Relaxed structures from a DFT study of CH3C(CH2)N adsorbed on Si-terminated hexagonal MoSi2(10-11)

They can include metastable forms and reference structures, such as a clean host or a free molecule. Learned potentials proposed many of the starting structures, and made any amorphous part.

A slab (C3H5Mo18NSi42), relaxed in rev-vdW-DF2 with the first 27 atoms held:
69
Lattice="10.3614 0 0 -1.1248 10.3002 0 0 0 22.5" pbc="T T F"
Si 4.466 0.665 6
Si 9.451 2.389 6.018
Si 7.545 4.098 6
Si 2.169 5.822 6.018
Si 0.262 7.532 6
Si 5.248 9.255 6.018
Si 1.502 1.751 6.596
Si 4.58 5.184 6.596
Si 7.659 8.617 6.596
Si 7.383 1.099 7.139
Mo 5.476 2.832 7.148
Si 0.1 4.532 7.139
Mo 8.555 6.265 7.148
Si 3.179 7.965 7.139
Mo 1.273 9.699 7.148
Mo 9.818 0.487 7.717
Mo 2.536 3.92 7.717
Mo 5.614 7.354 7.717
Si 3.408 1.566 8.296
Mo 8.417 3.292 8.287
Si 6.487 4.999 8.296
Mo 1.134 6.726 8.287
Si -0.796 8.433 8.296
Mo 4.213 10.159 8.287
Si 0.491 2.657 8.839
Si 3.57 6.09 8.839
Si 6.649 9.524 8.839
Si 4.475 3.803 9.35
Si 1.413 0.361 9.355
Si 6.341 2.092 9.43
Si 9.426 5.571 9.407
Si 7.543 7.243 9.385
Si 2.162 8.964 9.429
Si 8.721 1.478 10.105
Si 1.468 4.911 10.06
Si 4.561 8.341 10.08
Mo 2.306 2.557 10.528
Mo 5.435 5.977 10.467
Mo 8.495 9.446 10.511
Si 4.271 0.835 10.594
Si 7.349 4.207 10.637
Si 0.07 7.691 10.613
Mo 9.792 3.633 11.022
Mo 6.718 0.152 11.212
Mo 2.51 7.038 11.17
Mo 5.219 3.052 11.593
Mo 8.35 6.448 11.604
Mo 1.069 9.894 11.618
Si 0.348 1.234 11.71
Si 3.443 4.743 11.712
Si 6.44 8.053 11.852
Si 3.472 9.264 12.241
Si 7.5 2.339 12.342
Si 0.413 5.771 12.252
Si 3.254 1.737 12.841
Si 6.259 5.14 12.831
Si 4.525 6.831 12.849
Si 9.405 8.5 12.839
N -0.24 2.478 12.891
Si 1.31 3.468 12.945
Si 7.498 10.04 12.885
C 8.904 2.353 13.75
C 8.892 0.952 14.35
H 8.899 4.453 14.353
C 8.847 3.45 14.801
H 9.824 0.738 14.902
H 8.036 0.82 15.034
H 7.905 3.382 15.365
H 9.684 3.335 15.512

A slab (C3H5Mo18NSi42), relaxed in rev-vdW-DF2 with the first 27 atoms held:
69
Lattice="10.3614 0 0 -1.1248 10.3002 0 0 0 22.5" pbc="T T F"
Si 4.466 0.665 6
Si 9.451 2.389 6.018
Si 7.545 4.098 6
Si 2.169 5.822 6.018
Si 0.262 7.532 6
Si 5.248 9.255 6.018
Si 1.502 1.751 6.596
Si 4.58 5.184 6.596
Si 7.659 8.617 6.596
Si 7.383 1.099 7.139
Mo 5.476 2.832 7.148
Si 0.1 4.532 7.139
Mo 8.555 6.265 7.148
Si 3.179 7.965 7.139
Mo 1.273 9.699 7.148
Mo 9.818 0.487 7.717
Mo 2.536 3.92 7.717
Mo 5.614 7.354 7.717
Si 3.408 1.566 8.296
Mo 8.417 3.292 8.287
Si 6.487 4.999 8.296
Mo 1.134 6.726 8.287
Si -0.796 8.433 8.296
Mo 4.213 10.159 8.287
Si 0.491 2.657 8.839
Si 3.57 6.09 8.839
Si 6.649 9.524 8.839
Si 7.538 7.248 9.344
Si 1.392 0.363 9.37
Si 6.366 2.109 9.416
Si 4.468 3.808 9.38
Si 9.44 5.553 9.435
Si 2.143 8.951 9.434
Si 8.767 1.473 10.07
Si 1.475 4.921 10.079
Si 4.546 8.339 10.082
Mo 2.344 2.556 10.479
Mo 5.437 5.987 10.512
Mo 8.503 9.419 10.461
Si 4.263 0.831 10.571
Si 7.349 4.274 10.564
Si 0.074 7.646 10.671
Mo 9.783 3.604 11.134
Mo 6.69 0.215 11.166
Mo 2.518 7.06 11.206
Mo 5.254 3.05 11.628
Mo 8.329 6.541 11.573
Mo 1.048 9.921 11.614
Si 0.306 1.266 11.822
Si 3.329 4.698 11.834
Si 6.43 8.173 11.808
Si 7.677 2.408 12.205
Si 3.454 9.306 12.238
Si 0.249 5.731 12.49
Si 8.727 0.023 12.811
Si 3.226 1.721 12.821
Si 1.462 3.402 12.809
Si 9.348 8.664 12.803
Si 4.577 6.935 12.857
Si 5.985 5.041 12.952
N 7.676 5.586 13.398
C 8.493 5.26 14.36
C -0.442 5.738 14.354
H -0.421 6.805 14.653
H 0.168 5.169 15.072
H 8.632 3.395 15.383
H 7.002 4.127 15.448
C 8.079 4.347 15.476
H 8.343 4.775 16.455

A slab (C3H5Mo18NSi42), relaxed in rev-vdW-DF2 with the first 27 atoms held:
69
Lattice="10.3614 0 0 -1.1248 10.3002 0 0 0 22.5" pbc="T T F"
Si 4.466 0.665 6
Si 9.451 2.389 6.018
Si 7.545 4.098 6
Si 2.169 5.822 6.018
Si 0.262 7.532 6
Si 5.248 9.255 6.018
Si 1.502 1.751 6.596
Si 4.58 5.184 6.596
Si 7.659 8.617 6.596
Si 7.383 1.099 7.139
Mo 5.476 2.832 7.148
Si 0.1 4.532 7.139
Mo 8.555 6.265 7.148
Si 3.179 7.965 7.139
Mo 1.273 9.699 7.148
Mo 9.818 0.487 7.717
Mo 2.536 3.92 7.717
Mo 5.614 7.354 7.717
Si 3.408 1.566 8.296
Mo 8.417 3.292 8.287
Si 6.487 4.999 8.296
Mo 1.134 6.726 8.287
Si -0.796 8.433 8.296
Mo 4.213 10.159 8.287
Si 0.491 2.657 8.839
Si 3.57 6.09 8.839
Si 6.649 9.524 8.839
Si 7.553 7.239 9.347
Si 1.389 0.365 9.404
Si 6.36 2.095 9.427
Si 4.465 3.8 9.367
Si 9.446 5.535 9.42
Si 2.148 8.987 9.436
Si 4.558 8.34 10.036
Si 8.768 1.486 10.09
Si 1.48 4.915 10.1
Mo 2.333 2.553 10.48
Mo 5.413 5.985 10.479
Mo 8.533 9.419 10.489
Si 4.266 0.839 10.599
Si 7.339 4.253 10.56
Si 0.066 7.656 10.632
Mo 2.535 7.062 11.103
Mo 6.718 0.186 11.165
Mo 9.775 3.648 11.198
Mo 5.247 3.058 11.605
Mo 8.289 6.46 11.553
Mo 1.089 9.937 11.692
Si 0.302 1.297 11.836
Si 3.381 4.724 11.842
Si 6.395 8.115 11.785
Si 7.641 2.446 12.249
Si 3.515 9.241 12.181
Si 0.319 5.852 12.415
Si 8.732 0.078 12.826
Si 3.231 1.779 12.833
Si 1.477 3.448 12.818
Si 6.301 5.142 12.825
Si 4.55 6.859 12.826
Si 8.899 8.427 12.869
N 0.172 8.836 13.483
C 0.844 7.978 14.215
C 0.492 6.526 14.282
H -0.516 6.342 14.693
H 2.912 7.789 14.824
H 2.263 9.475 14.849
H 1.231 5.965 14.87
C 2.025 8.417 15.016
H 1.772 8.265 16.082

A slab (C3H5Mo18NSi42), relaxed in rev-vdW-DF2 with the first 27 atoms held:
69
Lattice="10.3614 0 0 -1.1248 10.3002 0 0 0 22.5" pbc="T T F"
Si 4.466 0.665 6
Si 9.451 2.389 6.018
Si 7.545 4.098 6
Si 2.169 5.822 6.018
Si 0.262 7.532 6
Si 5.248 9.255 6.018
Si 1.502 1.751 6.596
Si 4.58 5.184 6.596
Si 7.659 8.617 6.596
Si 7.383 1.099 7.139
Mo 5.476 2.832 7.148
Si 0.1 4.532 7.139
Mo 8.555 6.265 7.148
Si 3.179 7.965 7.139
Mo 1.273 9.699 7.148
Mo 9.818 0.487 7.717
Mo 2.536 3.92 7.717
Mo 5.614 7.354 7.717
Si 3.408 1.566 8.296
Mo 8.417 3.292 8.287
Si 6.487 4.999 8.296
Mo 1.134 6.726 8.287
Si -0.796 8.433 8.296
Mo 4.213 10.159 8.287
Si 0.491 2.657 8.839
Si 3.57 6.09 8.839
Si 6.649 9.524 8.839
Si 1.408 0.358 9.363
Si 6.372 2.095 9.428
Si 4.463 3.798 9.37
Si 9.445 5.558 9.406
Si 7.541 7.245 9.374
Si 2.163 8.944 9.416
Si 8.767 1.472 10.111
Si 1.485 4.901 10.065
Si 4.576 8.343 10.066
Si 4.333 0.796 10.495
Mo 5.422 5.985 10.472
Mo 8.503 9.44 10.513
Mo 2.327 2.528 10.565
Si 7.324 4.284 10.552
Si 0.081 7.698 10.571
Mo 9.726 3.674 11.087
Mo 2.512 7.04 11.172
Mo 6.76 0.158 11.259
Mo 5.255 3.043 11.609
Mo 8.347 6.48 11.597
Mo 1.1 9.868 11.597
Si 0.367 1.277 11.753
Si 6.421 8.054 11.8
Si 3.348 4.657 11.875
Si 7.631 2.47 12.187
Si 0.371 5.85 12.244
Si 3.519 9.211 12.237
Si 3.596 1.439 12.705
Si 1.288 3.628 12.749
Si 6.328 5.171 12.813
Si 4.52 6.803 12.848
Si 9.39 8.541 12.815
Si 7.596 10.132 12.958
N 9.937 1.2 13.401
C -0.162 1.895 14.467
C 1.028 2.785 14.48
H 1.937 2.172 14.657
H 0.974 3.53 15.288
H 8.59 1.02 15.6
C 9.257 1.894 15.623
H 8.627 2.802 15.553
H 9.79 1.937 16.583
